Relaxed structures: Fm-3m ScAs(100) on P-6m2 TaN(10-10)

5 cells of ScAs(100) on 9 of TaN(10-10), with [031] along [0001]; the film is strained by +1.7% and −0.1% in the plane and −0.1% along its normal. The learned potential PET-MAD placed the film on the substrate, for up to three pairs of terminations. DFT then relaxed up to 6 Å on each side of the interface, with the rest of the substrate held and the rest of the film rigid, and the same atoms of each slab alone.

The interface (25 As, 45 N, 25 Sc and 45 Ta atoms), relaxed in r2SCAN+rVV10:
140
Lattice="8.6423 0 0 0 8.7915 0 0 0 38.4" pbc="T T F"
Ta 0.001 0.002 7.125
Ta 2.881 0.002 7.125
Ta 5.762 0.002 7.125
Ta 0.001 2.932 7.125
Ta 2.881 2.932 7.125
Ta 5.762 2.932 7.125
Ta 0.001 5.863 7.125
Ta 2.881 5.863 7.125
Ta 5.762 5.863 7.125
N 1.439 1.467 7.959
N 4.32 1.467 7.959
N 7.2 1.467 7.959
N 1.439 4.397 7.959
N 4.32 4.397 7.959
N 7.2 4.397 7.959
N 1.439 7.328 7.959
N 4.32 7.328 7.959
N 7.2 7.328 7.959
Ta 0.002 1.466 9.643
Ta 2.883 1.466 9.643
Ta 5.763 1.466 9.643
Ta 0.002 4.396 9.643
Ta 2.883 4.396 9.643
Ta 5.763 4.396 9.643
Ta 0.002 7.326 9.643
Ta 2.883 7.326 9.643
Ta 5.763 7.326 9.643
N 1.438 2.929 10.493
N 4.319 2.929 10.493
N 7.199 2.929 10.493
N 1.438 5.86 10.493
N 4.319 5.86 10.493
N 7.199 5.86 10.493
N 1.438 8.79 10.493
N 4.319 8.79 10.493
N 7.199 8.79 10.493
Ta 0 0 12.176
Ta 2.881 0 12.176
Ta 5.761 0 12.176
Ta 0 2.93 12.176
Ta 2.881 2.93 12.176
Ta 5.761 2.93 12.176
Ta 0 5.861 12.176
Ta 2.881 5.861 12.176
Ta 5.761 5.861 12.176
N 1.44 1.465 13.022
N 4.321 1.465 13.022
N 7.202 1.465 13.022
N 1.44 4.396 13.022
N 4.321 4.396 13.022
N 7.202 4.396 13.022
N 1.44 7.326 13.022
N 4.321 7.326 13.022
N 7.202 7.326 13.022
Ta -0.001 1.467 14.72
Ta 2.882 1.463 14.719
Ta 5.762 1.465 14.734
Ta 0.004 4.4 14.723
Ta 2.881 4.398 14.725
Ta 5.762 4.387 14.711
Ta 0 7.323 14.725
Ta 2.878 7.322 14.723
Ta 5.762 7.335 14.711
N 4.316 5.864 15.535
N 7.207 5.857 15.534
N 4.319 0.002 15.559
N 7.202 0.012 15.57
N 1.448 2.933 15.569
N 4.322 2.918 15.57
N 7.205 2.928 15.56
N 1.441 5.861 15.604
N 1.434 8.789 15.569
Ta 5.762 5.861 17.202
Ta 2.912 2.934 17.262
Ta 5.76 2.94 17.34
Ta 8.635 2.967 17.256
Ta 2.896 5.864 17.333
Ta 8.628 5.857 17.332
Ta 2.89 8.756 17.256
Ta 5.764 8.781 17.335
Ta 8.612 8.787 17.264
N 1.442 1.464 17.926
N 4.31 4.432 17.875
N 7.162 4.384 17.872
N 4.361 7.341 17.871
N 7.211 7.286 17.87
N 4.271 1.381 18.017
N 7.257 1.548 18.018
N 1.522 4.344 18.017
N 1.361 7.376 18.02
As 1.455 1.46 19.876
Sc 4.171 0.663 20.271
Sc 7.377 2.245 20.277
Sc 2.246 4.232 20.253
Sc 0.674 7.476 20.258
As 4.956 3.237 20.454
As 8.355 5.014 20.463
As 3.205 6.689 20.462
As 6.599 8.464 20.453
Sc 5.784 5.848 20.554
As 4.005 0.582 23.079
As 7.551 2.328 23.081
Sc 4.911 3.186 23.138
As 2.317 4.045 23.081
Sc 8.396 4.971 23.139
Sc 3.16 6.731 23.139
As 0.597 7.657 23.082
Sc 6.644 8.515 23.138
Sc 1.457 1.455 23.241
As 5.778 5.851 23.176
Sc 4.049 0.576 25.855
As 1.457 1.455 25.855
Sc 7.506 2.334 25.855
As 4.914 3.213 25.855
Sc 2.321 4.092 25.855
As 8.371 4.971 25.855
Sc 5.778 5.851 25.855
As 3.185 6.73 25.855
Sc 0.593 7.609 25.855
As 6.642 8.488 25.855
As 4.049 0.577 28.564
Sc 1.458 1.458 28.587
As 7.506 2.335 28.564
Sc 4.915 3.216 28.587
As 2.321 4.093 28.564
Sc 8.372 4.974 28.587
As 5.777 5.852 28.564
Sc 3.187 6.733 28.587
As 0.592 7.61 28.564
Sc 6.644 8.491 28.587
Sc 4.05 0.582 31.195
Sc 7.507 2.341 31.195
Sc 2.321 4.099 31.195
Sc 5.778 5.857 31.195
Sc 0.593 7.615 31.195
As 1.46 1.458 31.374
As 4.917 3.217 31.374
As 8.373 4.975 31.374
As 3.188 6.733 31.374
As 6.645 8.492 31.374

The strained slab of Fm-3m ScAs(100) alone (25 As and 25 Sc atoms), relaxed in r2SCAN+rVV10:
50
Lattice="8.6423 0 0 0 8.7915 0 0 0 25.6" pbc="T T F"
As 1.466 1.452 7.281
As 4.922 3.211 7.28
As 8.379 4.968 7.28
As 3.195 6.728 7.281
As 6.652 8.485 7.28
Sc 4.055 0.579 7.459
Sc 7.513 2.332 7.459
Sc 2.326 4.093 7.459
Sc 5.785 5.851 7.46
Sc 0.6 7.61 7.459
As 4.055 0.571 10.091
Sc 1.463 1.45 10.065
As 7.513 2.329 10.091
Sc 4.92 3.208 10.065
As 2.327 4.087 10.091
Sc 8.377 4.966 10.065
As 5.784 5.846 10.091
Sc 3.192 6.725 10.065
As 0.599 7.604 10.091
Sc 6.649 8.483 10.066
Sc 4.056 0.57 12.8
As 1.464 1.449 12.8
Sc 7.513 2.328 12.8
As 4.921 3.207 12.8
Sc 2.328 4.087 12.8
As 8.377 4.966 12.8
Sc 5.785 5.845 12.8
As 3.192 6.724 12.8
Sc 0.599 7.603 12.8
As 6.649 8.482 12.8
As 4.056 0.571 15.51
Sc 1.465 1.452 15.533
As 7.513 2.329 15.51
Sc 4.922 3.21 15.533
As 2.327 4.087 15.51
Sc 8.379 4.968 15.533
As 5.784 5.846 15.51
Sc 3.194 6.727 15.533
As 0.599 7.604 15.51
Sc 6.651 8.485 15.533
Sc 4.057 0.576 18.141
Sc 7.514 2.335 18.141
Sc 2.328 4.093 18.141
Sc 5.785 5.851 18.141
Sc 0.6 7.609 18.141
As 1.466 1.453 18.32
As 4.923 3.211 18.32
As 8.38 4.969 18.32
As 3.195 6.728 18.32
As 6.652 8.486 18.32
